Relaxed structures: Al0.125Ga0.875As0.8125Sb0.1875/In0.4375Al0.5625As on GaAs(001)

Each layer is strained to the substrate's lattice, and an alloy is one quasirandom cell.

Bulk Al0.125Ga0.875As0.8125Sb0.1875, strained in its (001) plane (2 Al, 13 As, 14 Ga and 3 Sb atoms), relaxed in r2SCAN+rVV10:
32
Lattice="7.9917 0 0 0 7.9917 0 0 0 11.6379" pbc="T T T"
Al 7.894 0.007 0.617
Ga 4.012 3.995 0.747
Ga 7.974 3.98 0.728
Ga 4.081 7.988 0.654
Sb 1.982 0.016 2.161
As 6.013 0.023 2.157
As 1.982 3.973 2.162
As 6.007 3.977 2.156
Ga 6.068 5.978 3.53
Al 5.998 2.019 3.617
Ga 1.903 5.902 3.636
Ga 2.002 2.081 3.721
As 4.034 2.048 5.099
As 7.962 2.032 5.092
Sb 4.02 5.97 5.095
As 7.948 5.96 5.085
Ga 7.912 0.001 6.466
Ga 4.089 0.101 6.549
Ga 7.975 3.993 6.57
Ga 4.007 3.921 6.657
Sb 1.985 0.009 8.024
As 6.019 0.016 8.02
As 1.981 3.977 8.035
As 6.01 3.98 8.024
Ga 5.995 5.973 9.431
Ga 6.01 2.017 9.452
Ga 2.003 5.904 9.532
Ga 1.986 2.078 9.555
As 4.03 2.027 10.911
As 7.96 2.029 10.91
As 4.03 5.96 10.91
As 7.963 5.956 10.905

A superlattice of the two layers (18 Al, 43 As, 20 Ga, 10 In and 5 Sb atoms), relaxed in r2SCAN:
96
Lattice="7.9917 0 0 0 7.9917 0 0 0 35.5704" pbc="T T T"
Al 7.88 0.007 0.61
Ga 7.988 3.986 0.693
Ga 4.101 7.973 0.721
Ga 4.002 4.012 0.777
As 6.027 3.99 2.15
Sb 1.966 0.02 2.167
As 6.037 0.011 2.196
As 1.97 3.97 2.171
Al 6.009 2.03 3.621
Ga 1.891 5.904 3.64
Ga 6.081 5.968 3.557
Ga 1.997 2.078 3.733
As 7.961 2.036 5.106
As 4.039 2.056 5.102
Sb 4.014 5.972 5.098
As 7.955 5.958 5.109
Ga 7.918 0.003 6.479
Ga 4.095 0.106 6.554
Ga 7.979 3.993 6.587
Ga 4.006 3.928 6.666
Sb 1.99 0.01 8.037
As 6.024 0.016 8.03
As 1.98 3.977 8.048
As 6.012 3.983 8.034
Ga 6.001 5.973 9.445
Ga 6.015 2.019 9.46
Ga 1.998 5.902 9.547
Ga 1.981 2.081 9.567
As 4.03 2.03 10.905
As 7.959 2.033 10.934
As 4.032 5.956 10.911
As 7.963 5.953 10.937
Ga 4.074 -0.001 12.272
Al 7.897 0.012 12.282
Ga 4.022 3.99 12.383
Ga 7.968 3.976 12.411
Sb 2.005 0.011 13.806
As 5.986 0.035 13.783
As 2.013 3.965 13.812
As 5.982 3.969 13.836
Ga 6.025 6.008 15.164
Al 5.959 1.99 15.291
Ga 1.957 5.894 15.281
Ga 2.048 2.073 15.371
As 7.95 5.977 16.624
As 7.975 2.012 16.657
As 4.029 2.003 16.85
Sb 4.034 5.991 16.819
In 7.936 4.006 18.299
In 7.975 7.979 18.27
Al 4.011 0.088 18.384
Al 4.035 3.91 18.369
As 2.077 4.069 19.782
As 2.065 7.925 19.824
As 5.926 0.023 19.903
As 5.897 3.972 19.915
Al 5.969 2.003 21.345
Al 2.04 5.978 21.283
Al 5.949 5.989 21.294
In 2.016 2.019 21.367
As 7.99 5.898 22.649
As 7.873 2.092 22.827
As 3.994 5.996 22.773
As 4.111 1.994 22.91
Al 4.023 4.033 24.248
Al 7.951 4.047 24.258
In 7.95 7.94 24.274
Al 4.024 7.954 24.252
As 2.004 4.006 25.604
As 5.971 4.116 25.722
As 2.109 7.99 25.705
As 5.864 7.881 25.824
In 2.068 2.028 27.296
In 5.932 2.027 27.295
In 2.064 5.971 27.306
Al 5.934 5.971 27.303
As 7.887 5.992 28.707
As 0.005 1.999 28.828
As 4.112 5.975 28.931
As 3.999 2.009 29.052
Al 4.018 4.03 30.412
In 7.96 4.036 30.393
In 7.947 7.95 30.395
Al 4.032 7.952 30.396
As 2.089 4.119 31.879
As 2.094 7.861 31.858
As 5.89 4.003 31.961
As 5.886 7.984 31.993
In 2.044 1.986 33.354
Al 5.948 2.021 33.371
Al 2.031 5.997 33.413
Al 5.962 5.97 33.396
As 7.892 2.014 34.815
As 7.982 5.977 34.792
As 4.097 2.012 34.939
As 4.009 5.978 34.871
